Relaxed structures: Fm-3m BaF2(111) on P-421m BaSe3(101)

4 cells of BaF2(111) on 1 of BaSe3(101), with [1-21] along [010]; the film is strained by −3.0% and −3.1% in the plane and +2.8% along its normal. The learned potential PET-MAD placed the film on the substrate, for up to three pairs of terminations. DFT then relaxed up to 6 Å on each side of the interface, with the rest of the substrate held and the rest of the film rigid, and the same atoms of each slab alone.

The interface (38 Ba, 48 F and 42 Se atoms), relaxed in r2SCAN+rVV10:
128
Lattice="7.3075 0 0 0 8.4428 0 0 0 60.48" pbc="T T F"
Se 5.028 3.914 6.65
Ba 3.701 1.104 7.601
Se 0.079 0.675 8.005
Se 2.337 6.422 8.034
Se 5.891 7.321 8.373
Se 3.746 4.552 8.534
Ba 7.252 4.404 9.119
Se 1.395 1.34 9.874
Se 5.093 1.928 10.426
Ba 3.636 7.371 11.028
Se 7.298 7.068 11.671
Se 2.246 4.382 11.779
Se 5.91 5.188 12.106
Se 3.654 2.51 12.229
Ba 0 2.147 12.856
Se 1.397 7.607 13.506
Se 5.051 8.292 14.037
Ba 3.654 5.309 14.686
Se 0 4.946 15.313
Se 2.256 2.268 15.437
Se 5.91 3.07 15.766
Se 3.654 0.392 15.889
Ba 0 0.029 16.516
Se 1.397 5.489 17.166
Se 5.051 6.174 17.697
Ba 3.654 3.191 18.346
Se 0 2.828 18.973
Se 2.256 0.15 19.096
Se 5.91 0.952 19.426
Se 3.654 6.717 19.549
Ba 0 6.354 20.176
Se 1.397 3.371 20.826
Se 5.051 4.056 21.357
Ba 3.654 1.073 22.006
Se 0 0.711 22.633
Se 2.256 6.475 22.756
Se 5.91 7.277 23.086
Se 3.654 4.599 23.209
Ba 0 4.236 23.836
Se 1.397 1.253 24.486
Se 5.051 1.938 25.017
Ba 3.654 7.398 25.666
Se 0 7.036 26.293
Se 2.254 4.349 26.444
Se 5.907 5.159 26.741
Se 3.649 2.467 26.869
Ba 7.286 2.159 27.547
Se 1.44 7.591 28.096
Se 4.998 8.216 28.696
Ba 3.651 5.145 29.357
Se 0.039 4.98 29.971
Se 2.259 2.237 30.202
Se 3.752 0.453 30.608
Se 5.954 3.133 30.579
Ba 0.04 8.434 30.953
Se 1.49 5.618 31.747
F 7.052 8.155 33.465
F 3.432 1.607 33.736
F 3.558 5.93 33.73
F 7.076 3.723 33.934
Ba 2.238 3.764 34.524
Ba 5.945 5.876 34.599
Ba 2.266 7.968 34.641
Ba 5.826 1.707 34.686
F 1.006 1.605 35.579
F 4.643 3.826 35.604
F 1.043 5.907 35.593
F 4.697 7.974 35.605
F 5.874 1.671 37.315
F 2.225 3.766 37.265
F 5.904 5.886 37.277
F 2.248 7.989 37.292
Ba 1.021 1.665 38.258
Ba 4.659 3.785 38.268
Ba 1.021 5.874 38.267
Ba 4.677 7.988 38.282
F 3.453 1.662 39.235
F 7.107 3.773 39.235
F 3.453 5.883 39.235
F 7.107 7.994 39.235
F 1.018 1.663 40.972
F 4.671 3.774 40.972
F 1.018 5.885 40.972
F 4.671 7.996 40.972
Ba 3.453 1.663 41.93
Ba 7.107 3.774 41.93
Ba 3.453 5.885 41.93
Ba 7.107 7.995 41.93
F 5.889 1.662 42.888
F 2.236 3.773 42.888
F 5.889 5.883 42.888
F 2.236 7.994 42.888
F 3.453 1.663 44.625
F 7.107 3.774 44.625
F 3.453 5.885 44.625
F 7.107 7.996 44.625
Ba 5.889 1.663 45.583
Ba 2.236 3.774 45.583
Ba 5.889 5.885 45.583
Ba 2.236 7.995 45.583
F 1.018 1.662 46.541
F 4.671 3.773 46.541
F 1.018 5.883 46.541
F 4.671 7.994 46.541
F 5.889 1.663 48.278
F 2.236 3.774 48.278
F 5.889 5.885 48.278
F 2.236 7.996 48.278
Ba 1.016 1.663 49.246
Ba 4.67 3.773 49.246
Ba 1.016 5.884 49.246
Ba 4.67 7.995 49.246
F 3.454 1.663 50.219
F 7.108 3.774 50.219
F 3.454 5.884 50.219
F 7.108 7.995 50.219
F 1.017 1.66 51.92
F 4.671 3.77 51.92
F 1.017 5.881 51.92
F 4.671 7.992 51.92
Ba 3.452 1.659 52.897
Ba 7.106 3.77 52.897
Ba 3.452 5.88 52.897
Ba 7.106 7.991 52.897
F 5.891 1.66 53.812
F 2.237 3.77 53.812
F 5.891 5.881 53.812
F 2.237 7.992 53.812

The strained slab of Fm-3m BaF2(111) alone (24 Ba and 48 F atoms), relaxed in r2SCAN+rVV10:
72
Lattice="7.3075 0 0 0 8.4428 0 0 0 33.6" pbc="T T F"
F 3.44 1.666 6.747
F 7.093 3.775 6.747
F 3.441 5.887 6.744
F 7.094 7.997 6.748
Ba 5.876 1.663 7.662
Ba 2.222 3.775 7.661
Ba 5.875 5.884 7.66
Ba 2.222 7.996 7.662
F 1.005 1.663 8.638
F 4.659 3.774 8.639
F 1.008 5.883 8.637
F 4.659 7.994 8.638
F 5.878 1.664 10.338
F 2.225 3.775 10.339
F 5.879 5.886 10.337
F 2.224 7.996 10.338
Ba 1.007 1.662 11.312
Ba 4.66 3.773 11.311
Ba 1.006 5.883 11.312
Ba 4.66 7.995 11.31
F 3.444 1.662 12.279
F 7.098 3.773 12.279
F 3.444 5.884 12.279
F 7.098 7.995 12.279
F 1.008 1.664 14.015
F 4.662 3.775 14.015
F 1.008 5.885 14.015
F 4.662 7.996 14.015
Ba 3.444 1.664 14.974
Ba 7.098 3.774 14.974
Ba 3.444 5.885 14.974
Ba 7.098 7.996 14.974
F 5.88 1.662 15.932
F 2.226 3.773 15.932
F 5.88 5.884 15.932
F 2.226 7.995 15.932
F 3.444 1.664 17.668
F 7.098 3.775 17.668
F 3.444 5.885 17.668
F 7.098 7.996 17.668
Ba 5.88 1.664 18.627
Ba 2.226 3.774 18.627
Ba 5.88 5.885 18.627
Ba 2.226 7.996 18.627
F 1.008 1.662 19.584
F 4.662 3.773 19.584
F 1.008 5.884 19.584
F 4.662 7.995 19.584
F 5.88 1.664 21.321
F 2.226 3.775 21.321
F 5.88 5.885 21.321
F 2.226 7.996 21.321
Ba 1.006 1.663 22.29
Ba 4.66 3.774 22.29
Ba 1.006 5.885 22.29
Ba 4.66 7.995 22.29
F 3.445 1.663 23.263
F 7.099 3.774 23.263
F 3.445 5.885 23.263
F 7.099 7.996 23.263
F 1.008 1.66 24.963
F 4.662 3.771 24.963
F 1.008 5.881 24.963
F 4.662 7.992 24.963
Ba 3.442 1.659 25.94
Ba 7.096 3.77 25.94
Ba 3.442 5.881 25.94
Ba 7.096 7.991 25.94
F 5.881 1.66 26.856
F 2.227 3.771 26.856
F 5.881 5.882 26.856
F 2.227 7.992 26.856
